Relaxed crystal structures

Pd6PH2 (P4/mmm), relaxed in r2SCAN:
{"group": "P4/mmm", "cell": {"a": 3.948, "c": 7.06}, "sites": [["Pd", "1a", 0, 0, 0], ["Pd", "1c", 0.5, 0.5, 0], ["Pd", "4i", 0, 0.5, 0.3056], ["P", "1b", 0, 0, 0.5], ["H", "2f", 0, 0.5, 0]]}

Pd6PH3 (P4mm), relaxed in r2SCAN:
{"group": "P4mm", "cell": {"a": 3.953, "c": 7.227}, "sites": [["Pd", "1a", 0, 0, 0], ["Pd", "1b", 0.5, 0.5, 0.0032], ["Pd", "2c", 0.5, 0, 0.3128], ["Pd", "2c", 0.5, 0, 0.6995], ["P", "1a", 0, 0, 0.5111], ["H", "2c", 0.5, 0, 0.9763], ["H", "1b", 0.5, 0.5, 0.2519]]}

Pd12P2H5 (P4mm), relaxed in r2SCAN:
{"group": "P4mm", "cell": {"a": 5.594, "c": 7.12}, "sites": [["Pd", "2c", 0.5, 0, 0], ["Pd", "1a", 0, 0, 0.0006], ["Pd", "1b", 0.5, 0.5, 0.0014], ["Pd", "4d", 0.2508, 0.2508, 0.3083], ["Pd", "4d", 0.2503, 0.2503, 0.6961], ["P", "2c", 0.5, 0, 0.5047], ["H", "4d", 0.2583, 0.2583, 0.9891], ["H", "1a", 0, 0, 0.2511]]}

Pd12P2H5 (Pmm2), relaxed in r2SCAN:
{"group": "Pmm2", "cell": {"a": 3.958, "b": 3.952, "c": 14.236}, "sites": [["P", "1a", 0, 0, 0], ["Pd", "1b", 0, 0.5, 0.0954], ["Pd", "1c", 0.5, 0, 0.0961], ["Pd", "1a", 0, 0, 0.2464], ["Pd", "1d", 0.5, 0.5, 0.2483], ["Pd", "1b", 0, 0.5, 0.4015], ["Pd", "1c", 0.5, 0, 0.3996], ["Pd", "1a", 0, 0, 0.5526], ["Pd", "1d", 0.5, 0.5, 0.5524], ["P", "1b", 0, 0.5, 0.6494], ["Pd", "1a", 0, 0, 0.7458], ["Pd", "1d", 0.5, 0.5, 0.7447], ["Pd", "1b", 0, 0.5, 0.8987], ["Pd", "1c", 0.5, 0, 0.9005], ["H", "1b", 0, 0.5, 0.2372], ["H", "1c", 0.5, 0, 0.2399], ["H", "1a", 0, 0, 0.4143], ["H", "1d", 0.5, 0.5, 0.4086], ["H", "1d", 0.5, 0.5, 0.8738]]}

Pd12P2H5 (Pmm2), relaxed in r2SCAN:
{"group": "Pmm2", "cell": {"a": 5.578, "b": 5.655, "c": 7.227}, "sites": [["Pd", "1a", 0, 0, -0.0002], ["Pd", "1b", 0, 0.5, 0], ["Pd", "1c", 0.5, 0, -0.0032], ["Pd", "1d", 0.5, 0.5, 0.0092], ["Pd", "4i", 0.2508, 0.2505, 0.2915], ["Pd", "4i", 0.2506, 0.2505, 0.679], ["P", "1b", 0, 0.5, 0.479], ["P", "1c", 0.5, 0, 0.4801], ["H", "2g", 0, 0.2486, 0.8548], ["H", "2h", 0.5, 0.2627, 0.8594], ["H", "1a", 0, 0, 0.2436]]}

Pd12P2H5 (Pmm2), relaxed in r2SCAN:
{"group": "Pmm2", "cell": {"a": 7.903, "b": 3.957, "c": 7.131}, "sites": [["Pd", "1a", 0, 0, -0.0052], ["Pd", "1c", 0.5, 0, 0.001], ["Pd", "2f", 0.2515, 0.5, -0.0034], ["Pd", "2e", 0.2498, 0, 0.3055], ["Pd", "1b", 0, 0.5, 0.3042], ["Pd", "1d", 0.5, 0.5, 0.3059], ["Pd", "2e", 0.2516, 0, 0.6927], ["Pd", "1b", 0, 0.5, 0.6935], ["Pd", "1d", 0.5, 0.5, 0.6927], ["P", "2f", 0.2521, 0.5, 0.5017], ["H", "2e", 0.2602, 0, 0.9755], ["H", "1b", 0, 0.5, 0.9688], ["H", "1d", 0.5, 0.5, 1.0276], ["H", "1a", 0, 0, 0.2478]]}

Pd6PH3 (Pmma), relaxed in r2SCAN:
{"group": "Pmma", "cell": {"a": 3.977, "b": 3.954, "c": 14.313}, "sites": [["Pd", "2e", 0.25, 0, 0.9223], ["Pd", "2f", 0.25, 0.5, 0.075], ["Pd", "2e", 0.25, 0, 0.2266], ["Pd", "2f", 0.25, 0.5, 0.7728], ["Pd", "2e", 0.25, 0, 0.4207], ["Pd", "2f", 0.25, 0.5, 0.5779], ["P", "2e", 0.25, 0, 0.6802], ["H", "2e", 0.25, 0, 0.0896], ["H", "2f", 0.25, 0.5, 0.9256], ["H", "2f", 0.25, 0.5, 0.4461]]}

Pd6PH2 (Pmma), relaxed in r2SCAN:
{"group": "Pmma", "cell": {"a": 3.965, "b": 3.926, "c": 14.141}, "sites": [["Pd", "2e", 0.25, 0, 0.9219], ["Pd", "2f", 0.25, 0.5, 0.0758], ["Pd", "2e", 0.25, 0, 0.2307], ["Pd", "2f", 0.25, 0.5, 0.7703], ["Pd", "2e", 0.25, 0, 0.4259], ["Pd", "2f", 0.25, 0.5, 0.5754], ["P", "2e", 0.25, 0, 0.6707], ["H", "2e", 0.25, 0, 0.0918], ["H", "2f", 0.25, 0.5, 0.9129]]}

Pd6PH2 (P21/m), relaxed in r2SCAN:
{"group": "P2_1/m", "cell": {"a": 5.127, "b": 7.834, "c": 5.722, "beta": 106.48}, "sites": [["Pd", "2e", 0.1565, 0.25, 0.0326], ["Pd", "2e", 0.1669, 0.25, 0.5504], ["Pd", "4f", 0.2686, 0.566, 0.8191], ["Pd", "4f", 0.2708, 0.5663, 0.3156], ["P", "2e", 0.5107, 0.25, 0.3734], ["H", "2a", 0, 0, 0], ["H", "2c", 0, 0, 0.5]]}

Pd6PH2 (Cmcm), relaxed in r2SCAN:
{"group": "Cmcm", "cell": {"a": 3.17, "b": 9.789, "c": 14.067}, "sites": [["Pd", "4a", 0, 0, 0], ["Pd", "8f", 0, 0.2891, 0.0852], ["Pd", "8f", 0, 0.5702, 0.1553], ["Pd", "4c", 0, 0.8693, 0.25], ["P", "4c", 0, 0.1931, 0.25], ["H", "8f", 0, 0.6109, 0.0263]]}

Pd6PH2 (P2221), relaxed in r2SCAN:
{"group": "P222_1", "cell": {"a": 14.266, "b": 3.927, "c": 3.975}, "sites": [["Pd", "2a", 0.9185, 0, 0], ["Pd", "2b", 0.077, 0.5, 0], ["Pd", "2a", 0.2293, 0, 0], ["Pd", "2b", 0.7709, 0.5, 0], ["Pd", "2a", 0.4265, 0, 0], ["Pd", "2b", 0.5742, 0.5, 0], ["P", "2a", 0.6685, 0, 0], ["H", "2c", 0, 0.2326, 0.25], ["H", "2b", 0.2017, 0.5, 0]]}
